Relaxed structures from a DFT study of these cases:
- the reaction Ga* + F* + Hacnac(g) → Ga(acnac)* + HF(g) (acnac = 4-iminopent-2-en-2-olate) at a top Ga atom (originally bonded to 3 F and 2 O) on fluorinated β-Ga2O3(010), with 11.6 F per nm²
- the reaction Ga(acnac)* + 2 F* → Ga vacancy + GaF2(acnac)(g) (acnac = 4-iminopent-2-en-2-olate) at a top Ga atom (originally bonded to 3 F and 2 O) on fluorinated β-Ga2O3(010), with 11.6 F per nm²
- the reaction Ga* + 3 F* → Ga vacancy + GaF3(g) at a top Ga atom (originally bonded to 3 F and 2 O) on fluorinated β-Ga2O3(010), with 11.6 F per nm²
- the reaction Ga* + 3 F* + Hacnac(g) → Ga vacancy + GaF2(acnac)(g) + HF(g) (acnac = 4-iminopent-2-en-2-olate) at a top Ga atom (originally bonded to 3 F and 2 O) on fluorinated β-Ga2O3(010), with 11.6 F per nm²
- the vacancy left by removing a top Ga atom (originally bonded to 3 F and 2 O) and 3 F on fluorinated β-Ga2O3(010), with 11.6 F per nm²
- a top Ga atom (originally bonded to 3 F and 2 O) carrying 1 acnac (the surface has 1 F fewer; acnac = 4-iminopent-2-en-2-olate) on fluorinated β-Ga2O3(010), with 11.6 F per nm²

They can include metastable forms and reference structures, such as a clean host or a free molecule. Learned potentials proposed many of the starting structures, and made any amorphous part.

A slab (C5F31Ga48H8NO57), relaxed in r2SCAN+rVV10 with the first 48 atoms held:
150
Lattice="11.595 0 0 -2.9132 11.8541 0 0 0 30" pbc="T T F"
F 0.421 1.846 6.002
F 6.207 1.847 6.006
F 2.45 10.017 6.001
F 8.243 10.016 6
F 1.438 5.93 6.186
F 7.235 5.929 6.186
F 4.337 5.929 6.371
F 10.134 5.93 6.371
Ga 0.072 5.023 7.224
Ga 5.868 5.022 7.224
Ga 2.802 6.839 7.224
Ga 8.6 6.838 7.224
F 1.545 0.019 7.572
F 7.342 0.02 7.572
Ga 1.18 1.976 7.566
Ga 6.975 1.976 7.567
O 1.456 3.825 7.609
F 4.438 3.794 7.647
O 7.253 3.825 7.608
F 10.237 3.793 7.646
O 1.418 8.035 7.608
O 7.216 8.034 7.609
F -1.565 8.067 7.646
F 4.232 8.066 7.645
Ga 1.692 9.885 7.566
Ga 7.489 9.884 7.566
F 1.327 11.842 7.574
F 7.126 11.844 7.573
O 0.003 5.939 8.832
O 2.871 5.923 8.832
O 5.801 5.938 8.832
O 8.669 5.922 8.832
O 2.711 2.022 8.922
O 8.508 2.022 8.923
Ga 2.882 4.02 8.894
Ga 8.68 4.019 8.893
Ga -0.009 7.841 8.893
Ga 5.79 7.84 8.894
O 0.161 9.838 8.921
O 5.959 9.839 8.92
Ga 4.268 1.071 9.055
Ga 10.066 1.071 9.054
O 0.104 1.823 9.086
O 5.9 1.823 9.087
O 2.77 10.037 9.085
O 8.567 10.038 9.085
Ga -1.396 10.79 9.053
Ga 4.402 10.79 9.053
Ga -0.036 4.847 10.317
Ga 5.764 4.842 10.315
Ga 2.905 7.021 10.311
Ga 8.715 7.012 10.32
O 4.157 3.968 10.376
O 9.955 3.964 10.372
O -1.282 7.905 10.374
O 4.515 7.895 10.374
O 1.54 3.85 10.468
O 7.332 3.837 10.47
O 1.341 8.031 10.469
O 7.134 8.005 10.466
O 4.266 0.086 10.623
O 10.066 0.053 10.583
Ga 7.129 1.847 10.568
Ga 1.348 1.859 10.559
Ga 1.529 10.028 10.569
Ga 7.329 9.998 10.557
O -1.394 11.804 10.58
O 4.413 11.791 10.591
O 0.058 5.893 11.84
O 8.608 5.977 11.85
Ga 2.984 4.082 11.888
Ga 8.778 4.061 11.887
O 5.858 5.852 11.862
O 2.816 6 11.85
Ga -0.102 7.811 11.892
Ga 5.697 7.768 11.881
O 2.794 2.086 11.997
O 8.591 2.071 11.979
O 0.086 9.802 11.989
O 5.888 9.764 11.987
Ga 10.164 1.075 12.122
O 5.973 1.937 12.097
O 0.169 1.966 12.072
O 2.685 9.946 12.098
O 8.507 9.878 12.069
Ga -1.495 10.781 12.116
Ga 4.317 10.772 12.136
Ga 4.361 1.068 12.22
O 4.198 4.121 13.402
O 10.017 4.119 13.363
Ga 5.853 4.818 13.381
Ga 0.036 4.898 13.373
Ga 8.624 6.97 13.388
Ga 2.814 7.053 13.355
O -1.349 7.737 13.369
O 4.472 7.74 13.364
Ga 1.443 1.914 13.547
O 1.588 3.95 13.489
O 7.426 3.902 13.517
O 7.069 7.921 13.517
O 1.243 7.964 13.499
Ga 7.239 9.931 13.547
O 1.454 0.009 13.603
Ga 7.256 1.88 13.572
Ga 1.432 10.001 13.604
O 4.382 11.826 13.646
O 7.23 11.834 13.605
O 4.341 0.058 13.794
F 5.773 2.115 14.794
O 8.694 2.094 14.834
F -0.103 2.163 14.8
O 2.806 2.168 14.848
F 2.765 5.992 14.843
F 2.996 9.647 14.752
O -0.001 9.743 14.842
F 8.781 9.692 14.806
Ga 8.94 3.942 14.875
Ga 3.018 4.021 14.852
F 0.086 5.939 14.881
F 5.899 5.887 14.873
F 8.592 5.913 14.885
Ga 5.575 7.847 14.863
Ga -0.26 7.902 14.875
O 5.853 9.697 14.869
Ga 10.095 0.912 15.208
Ga -1.403 10.935 15.203
Ga 4.498 10.889 15.238
Ga 4.205 1.037 15.434
F 11.59 0.001 16.063
O 3.163 11.632 16.349
F -0.195 11.815 16.302
F 5.947 11.832 16.278
F 9.631 4.09 16.474
F 4.934 7.655 16.482
F -0.931 7.757 16.484
F 3.445 4.288 16.55
N 4.435 1.846 17.162
H 4.034 2.788 17.164
H 3.445 9.168 17.421
C 3.12 11.261 17.628
H 4.911 10.1 17.706
C 3.851 10.017 17.977
C 4.757 1.401 18.339
C 5.377 0.144 18.567
H 3.799 9.796 19.04
H 3.889 3.133 19.277
C 4.502 2.271 19.531
H 2.515 11.65 19.588
H 5.455 2.621 19.934
H 4.012 1.695 20.317

A slab (C5F31Ga48H8NO57), relaxed in r2SCAN+rVV10 with the first 48 atoms held:
150
Lattice="11.595 0 0 -2.9132 11.8541 0 0 0 30" pbc="T T F"
F 0.421 1.846 6.002
F 6.207 1.847 6.006
F 2.45 10.017 6.001
F 8.243 10.016 6
F 1.438 5.93 6.186
F 7.235 5.929 6.186
F 4.337 5.929 6.371
F 10.134 5.93 6.371
Ga 0.072 5.023 7.224
Ga 5.868 5.022 7.224
Ga 2.802 6.839 7.224
Ga 8.6 6.838 7.224
F 1.545 0.019 7.572
F 7.342 0.02 7.572
Ga 1.18 1.976 7.566
Ga 6.975 1.976 7.567
O 1.456 3.825 7.609
F 4.438 3.794 7.647
O 7.253 3.825 7.608
F 10.237 3.793 7.646
O 1.418 8.035 7.608
O 7.216 8.034 7.609
F -1.565 8.067 7.646
F 4.232 8.066 7.645
Ga 1.692 9.885 7.566
Ga 7.489 9.884 7.566
F 1.327 11.842 7.574
F 7.126 11.844 7.573
O 0.003 5.939 8.832
O 2.871 5.923 8.832
O 5.801 5.938 8.832
O 8.669 5.922 8.832
O 2.711 2.022 8.922
O 8.508 2.022 8.923
Ga 2.882 4.02 8.894
Ga 8.68 4.019 8.893
Ga -0.009 7.841 8.893
Ga 5.79 7.84 8.894
O 0.161 9.838 8.921
O 5.959 9.839 8.92
Ga 4.268 1.071 9.055
Ga 10.066 1.071 9.054
O 0.104 1.823 9.086
O 5.9 1.823 9.087
O 2.77 10.037 9.085
O 8.567 10.038 9.085
Ga -1.396 10.79 9.053
Ga 4.402 10.79 9.053
Ga -0.044 4.848 10.32
Ga 5.766 4.84 10.311
Ga 2.907 7.019 10.314
Ga 8.707 7.014 10.317
O 4.156 3.966 10.374
O 9.953 3.956 10.373
O -1.284 7.896 10.373
O 4.514 7.894 10.375
O 7.33 3.83 10.47
O 1.537 3.857 10.466
O 1.339 8.024 10.469
O 7.131 8.012 10.468
O 4.257 0.068 10.592
O 10.066 0.056 10.58
Ga 7.143 1.832 10.57
Ga 1.343 1.862 10.557
Ga 1.543 10.013 10.568
Ga 7.324 10.001 10.559
O -1.395 11.807 10.582
O 4.405 11.773 10.622
O 0.063 5.884 11.85
O 8.613 5.968 11.84
Ga 8.772 4.05 11.891
Ga 2.974 4.093 11.881
O 5.855 5.861 11.85
O 2.813 6.009 11.862
Ga -0.106 7.799 11.889
Ga 5.687 7.779 11.889
O 2.784 2.096 11.988
O 8.585 2.058 11.989
O 0.081 9.789 11.979
O 5.878 9.775 11.997
Ga 4.354 1.088 12.137
Ga 10.166 1.08 12.116
O 5.986 1.914 12.098
O 0.165 1.982 12.068
O 2.699 9.923 12.097
O 8.503 9.894 12.072
Ga -1.492 10.786 12.121
Ga 4.311 10.793 12.219
O 4.199 4.12 13.363
O 10.021 4.123 13.366
Ga 5.857 4.808 13.355
Ga 0.047 4.89 13.388
Ga 2.819 7.043 13.38
Ga 8.635 6.961 13.374
O -1.346 7.739 13.368
O 4.474 7.74 13.403
Ga 1.432 1.929 13.547
O 1.602 3.939 13.517
O 7.428 3.897 13.498
O 7.083 7.91 13.489
O 1.245 7.959 13.516
Ga 7.228 9.948 13.547
O 1.442 0.027 13.605
O 4.289 0.033 13.646
Ga 7.238 1.861 13.605
Ga 1.415 9.98 13.572
O 7.218 11.852 13.603
O 4.329 11.803 13.793
O 8.672 2.118 14.843
F -0.108 2.168 14.804
F 5.676 2.213 14.753
F 5.903 5.868 14.843
F 2.898 9.745 14.795
O 5.864 9.694 14.846
F 8.773 9.698 14.802
O -0.024 9.766 14.832
O 2.819 2.163 14.87
Ga 3.096 4.013 14.863
Ga 8.936 3.958 14.874
F 0.081 5.947 14.885
F 8.585 5.919 14.883
F 2.771 5.974 14.871
Ga 5.655 7.84 14.853
Ga -0.266 7.917 14.879
Ga 10.075 0.927 15.203
Ga 4.173 0.97 15.239
Ga -1.423 10.949 15.207
Ga 4.464 10.823 15.432
F 11.591 0.007 16.063
F 2.724 0.028 16.279
F 8.87 0.047 16.303
O 5.51 0.226 16.348
F 9.627 4.102 16.475
F 3.735 4.209 16.482
F -0.929 7.771 16.489
F 5.244 7.576 16.554
H 4.652 9.082 17.172
N 4.245 10.021 17.164
H 5.193 2.69 17.385
C 5.561 0.607 17.624
H 3.755 1.735 17.732
C 4.82 1.845 17.969
C 3.948 10.484 18.341
C 3.323 11.739 18.562
H 4.898 2.091 19.025
H 4.745 8.715 19.272
C 4.251 9.645 19.544
H 6.195 0.244 19.58
H 3.329 9.42 20.084
H 4.894 10.206 20.225

A slab (C5F31Ga48H8NO57), relaxed in r2SCAN+rVV10 with the first 48 atoms held:
150
Lattice="11.595 0 0 -2.9132 11.8541 0 0 0 30" pbc="T T F"
F 0.421 1.846 6.002
F 6.207 1.847 6.006
F 2.45 10.017 6.001
F 8.243 10.016 6
F 1.438 5.93 6.186
F 7.235 5.929 6.186
F 4.337 5.929 6.371
F 10.134 5.93 6.371
Ga 0.072 5.023 7.224
Ga 5.868 5.022 7.224
Ga 2.802 6.839 7.224
Ga 8.6 6.838 7.224
F 1.545 0.019 7.572
F 7.342 0.02 7.572
Ga 1.18 1.976 7.566
Ga 6.975 1.976 7.567
O 1.456 3.825 7.609
F 4.438 3.794 7.647
O 7.253 3.825 7.608
F 10.237 3.793 7.646
O 1.418 8.035 7.608
O 7.216 8.034 7.609
F -1.565 8.067 7.646
F 4.232 8.066 7.645
Ga 1.692 9.885 7.566
Ga 7.489 9.884 7.566
F 1.327 11.842 7.574
F 7.126 11.844 7.573
O 0.003 5.939 8.832
O 2.871 5.923 8.832
O 5.801 5.938 8.832
O 8.669 5.922 8.832
O 2.711 2.022 8.922
O 8.508 2.022 8.923
Ga 2.882 4.02 8.894
Ga 8.68 4.019 8.893
Ga -0.009 7.841 8.893
Ga 5.79 7.84 8.894
O 0.161 9.838 8.921
O 5.959 9.839 8.92
Ga 4.268 1.071 9.055
Ga 10.066 1.071 9.054
O 0.104 1.823 9.086
O 5.9 1.823 9.087
O 2.77 10.037 9.085
O 8.567 10.038 9.085
Ga -1.396 10.79 9.053
Ga 4.402 10.79 9.053
Ga -0.035 4.843 10.316
Ga 5.753 4.847 10.318
Ga 2.912 7.016 10.316
Ga 8.706 7.017 10.316
O 4.154 3.955 10.373
O 9.952 3.967 10.376
O -1.283 7.895 10.372
O 4.515 7.898 10.372
O 1.529 3.829 10.473
O 7.333 3.855 10.465
O 1.334 8.012 10.465
O 7.14 8.025 10.471
O 4.269 0.056 10.582
O 10.053 0.071 10.594
Ga 1.341 1.832 10.573
Ga 7.14 1.864 10.556
Ga 1.524 10.002 10.555
Ga 7.341 10.017 10.57
O -1.388 11.774 10.621
O 4.402 11.809 10.579
O 5.856 5.884 11.846
O 2.815 5.969 11.838
Ga 2.972 4.049 11.889
Ga 8.77 4.091 11.886
O 0.055 5.862 11.857
O 8.609 6.005 11.862
Ga -0.108 7.781 11.884
Ga 5.696 7.8 11.888
O 2.782 2.06 11.996
O 8.58 2.095 11.986
O 0.085 9.781 12.001
O 5.881 9.787 11.979
Ga 4.361 1.079 12.118
O 0.19 1.895 12.104
O 5.955 1.98 12.07
O 2.713 9.889 12.062
O 8.494 9.94 12.1
Ga 4.311 10.785 12.113
Ga 10.146 1.079 12.15
Ga -1.483 10.797 12.217
O 4.217 4.12 13.367
O 10.001 4.122 13.369
Ga 0.054 4.831 13.377
Ga 5.842 4.885 13.38
Ga 2.831 6.976 13.364
Ga 8.615 7.031 13.387
O 4.455 7.738 13.366
O -1.34 7.765 13.371
Ga 7.227 1.928 13.538
O 1.617 3.903 13.51
O 7.398 3.94 13.505
O 1.27 7.909 13.478
O 7.048 7.957 13.519
Ga 1.453 9.931 13.536
O 7.224 0.022 13.596
Ga 1.417 1.855 13.623
Ga 7.219 9.992 13.579
O 1.413 11.845 13.607
O 10.064 0.039 13.664
O -1.44 11.788 13.806
O 2.87 2.12 14.848
F -0.124 2.179 14.752
F 5.685 2.172 14.822
F 2.996 9.668 14.786
F 8.714 9.749 14.793
O 5.787 9.76 14.837
O 8.583 2.165 14.865
Ga 3.106 3.971 14.856
Ga 8.904 4.003 14.873
F 0.114 5.906 14.867
F 2.786 5.937 14.872
F 5.873 5.936 14.881
F 8.566 5.953 14.875
Ga -0.207 7.853 14.855
Ga 5.541 7.911 14.873
O 0.137 9.687 14.882
Ga 4.286 0.933 15.193
Ga 4.38 10.935 15.193
Ga 9.918 0.978 15.28
Ga -1.26 10.789 15.418
F 2.872 11.822 16.043
F 8.446 0.036 16.289
O 3.072 0.061 16.426
F 11.083 0.326 16.433
F -1.024 7.661 16.399
F 9.612 4.129 16.468
F 3.751 4.154 16.48
F 4.926 7.761 16.504
H 9.112 9.406 17.076
N -1.84 10.186 17.128
H 3.882 2.383 17.501
C 3.029 0.437 17.707
H 5.03 1.098 17.948
C 4.014 1.474 18.102
C -1.656 10.672 18.318
C -0.753 11.732 18.594
H 3.905 1.75 19.148
H 8.724 9.139 19.205
C -2.439 10.105 19.458
H 2.202 0.237 19.611
H 8.343 10.797 19.695
H -1.818 10.006 20.348

A slab (C5F31Ga48H8NO57), relaxed in r2SCAN+rVV10 with the first 48 atoms held:
150
Lattice="11.595 0 0 -2.9132 11.8541 0 0 0 30" pbc="T T F"
F 0.421 1.846 6.002
F 6.207 1.847 6.006
F 2.45 10.017 6.001
F 8.243 10.016 6
F 1.438 5.93 6.186
F 7.235 5.929 6.186
F 4.337 5.929 6.371
F 10.134 5.93 6.371
Ga 0.072 5.023 7.224
Ga 5.868 5.022 7.224
Ga 2.802 6.839 7.224
Ga 8.6 6.838 7.224
F 1.545 0.019 7.572
F 7.342 0.02 7.572
Ga 1.18 1.976 7.566
Ga 6.975 1.976 7.567
O 1.456 3.825 7.609
F 4.438 3.794 7.647
O 7.253 3.825 7.608
F 10.237 3.793 7.646
O 1.418 8.035 7.608
O 7.216 8.034 7.609
F -1.565 8.067 7.646
F 4.232 8.066 7.645
Ga 1.692 9.885 7.566
Ga 7.489 9.884 7.566
F 1.327 11.842 7.574
F 7.126 11.844 7.573
O 0.003 5.939 8.832
O 2.871 5.923 8.832
O 5.801 5.938 8.832
O 8.669 5.922 8.832
O 2.711 2.022 8.922
O 8.508 2.022 8.923
Ga 2.882 4.02 8.894
Ga 8.68 4.019 8.893
Ga -0.009 7.841 8.893
Ga 5.79 7.84 8.894
O 0.161 9.838 8.921
O 5.959 9.839 8.92
Ga 4.268 1.071 9.055
Ga 10.066 1.071 9.054
O 0.104 1.823 9.086
O 5.9 1.823 9.087
O 2.77 10.037 9.085
O 8.567 10.038 9.085
Ga -1.396 10.79 9.053
Ga 4.402 10.79 9.053
Ga -0.038 4.846 10.315
Ga 5.763 4.843 10.317
Ga 2.908 7.018 10.316
Ga 8.715 7.013 10.318
O 4.156 3.966 10.372
O 9.954 3.964 10.372
O -1.281 7.905 10.373
O 4.516 7.894 10.376
O 1.539 3.848 10.466
O 7.329 3.837 10.471
O 1.344 8.031 10.472
O 7.136 8.006 10.464
O 4.262 0.085 10.622
O 10.067 0.052 10.58
Ga 7.129 1.845 10.569
Ga 1.349 1.858 10.556
Ga 1.532 10.028 10.572
Ga 7.33 9.997 10.556
O -1.395 11.803 10.581
O 4.415 11.791 10.591
O 0.058 5.891 11.839
O 8.612 5.978 11.847
Ga 2.982 4.079 11.884
Ga 8.775 4.062 11.888
O 5.86 5.856 11.862
O 2.818 5.998 11.856
Ga -0.098 7.811 11.888
Ga 5.698 7.77 11.886
O 2.79 2.079 12.001
O 8.588 2.075 11.979
O 0.091 9.799 11.996
O 5.889 9.765 11.984
Ga 10.158 1.076 12.115
O 5.974 1.923 12.1
O 0.163 1.97 12.064
O 8.513 9.88 12.07
O 2.684 9.962 12.102
Ga -1.487 10.781 12.118
Ga 4.322 10.78 12.145
Ga 4.358 1.064 12.218
O 4.215 4.098 13.372
O 10.015 4.123 13.367
Ga 5.854 4.832 13.387
Ga 0.044 4.883 13.365
Ga 2.819 7.028 13.377
Ga 8.626 6.978 13.381
O -1.343 7.74 13.368
O 4.468 7.736 13.37
Ga 1.423 1.927 13.539
O 1.605 3.949 13.48
O 7.421 3.905 13.52
O 7.07 7.923 13.507
O 1.256 7.956 13.509
Ga 7.239 9.933 13.539
O 1.46 0.014 13.608
Ga 7.249 1.871 13.577
Ga 1.456 10.004 13.621
O 7.244 11.838 13.597
O 4.405 11.824 13.654
O 4.317 0.069 13.806
F 5.754 2.116 14.795
O 8.681 2.101 14.837
F -0.121 2.188 14.786
O 0.004 9.739 14.847
F 3.001 9.673 14.751
F 8.783 9.69 14.824
O 2.748 2.169 14.879
Ga 3.083 4.004 14.855
Ga 8.926 3.951 14.873
F 0.086 5.923 14.873
F 5.904 5.909 14.876
F 8.595 5.927 14.88
F 2.757 5.953 14.866
Ga -0.233 7.888 14.856
Ga 5.563 7.86 14.875
O 5.877 9.7 14.863
Ga 10.084 0.923 15.195
Ga -1.411 10.926 15.193
Ga 4.537 10.888 15.27
Ga 4.148 1.065 15.423
F -0.009 0.035 16.046
F 6.001 11.826 16.287
F 3.892 4.211 16.402
F 3.336 11.575 16.374
O -0.197 11.798 16.424
F 9.539 4.103 16.504
F -0.873 7.708 16.482
F 4.868 7.731 16.474
N 4.689 1.705 17.137
H 5.305 2.507 17.087
H -0.991 9.48 17.511
C -0.17 11.441 17.712
H -2.164 10.75 17.936
C -1.143 10.392 18.104
C 4.471 1.251 18.333
C 3.584 0.175 18.606
H 5.751 2.75 19.192
H -1.043 10.125 19.153
C 5.172 1.88 19.493
H 0.615 11.686 19.628
H 5.845 1.146 19.944
H 4.45 2.173 20.256

A molecule (C5F2GaH8NO), relaxed in r2SCAN+rVV10:
18
C5F2GaH8NO
Ga -0.578 0.091 -2.28
F -2.166 -0.334 -2.877
F 0.544 0.561 -3.536
O -0.709 1.436 -0.989
C -0.362 1.287 0.246
C -0.56 2.506 1.086
C 0.156 0.126 0.802
C 0.394 -1.088 0.131
C 0.952 -2.226 0.932
N 0.146 -1.271 -1.151
H -0.269 2.35 2.121
H -1.609 2.804 1.04
H 0.02 3.328 0.662
H 0.402 0.152 1.854
H 0.238 -2.518 1.704
H 1.168 -3.093 0.31
H 1.866 -1.917 1.439
H 0.368 -2.194 -1.495
